Relaxed crystal structures

BiGe4Te5 (Immm), relaxed in r2SCAN:
{"group": "Immm", "cell": {"a": 4.178, "b": 6.057, "c": 22.184}, "sites": [["Bi", "2a", 0, 0, 0], ["Ge", "4i", 0, 0, 0.202], ["Ge", "4i", 0, 0, 0.3953], ["Te", "2d", 0.5, 0, 0.5], ["Te", "4j", 0.5, 0, 0.1106], ["Te", "4j", 0.5, 0, 0.303]]}

BiGe4Te5 (R-3m), relaxed in r2SCAN:
{"group": "R-3m", "cell": {"a": 4.209, "c": 54.254}, "sites": [["Bi", "3a", 0, 0, 0], ["Ge", "6c", 0, 0, 0.1984], ["Ge", "6c", 0, 0, 0.4046], ["Te", "6c", 0, 0, 0.1024], ["Te", "6c", 0, 0, 0.2951], ["Te", "3b", 0, 0, 0.5]]}

Cd2SnGeAs4 (I-4), relaxed in r2SCAN:
{"group": "I-4", "cell": {"a": 6.057, "c": 11.69}, "sites": [["Cd", "2a", 0, 0, 0], ["Cd", "2c", 0, 0.5, 0.25], ["Sn", "2b", 0, 0, 0.5], ["Ge", "2d", 0, 0.5, 0.75], ["As", "8g", 0.2338, 0.2639, 0.6305]]}
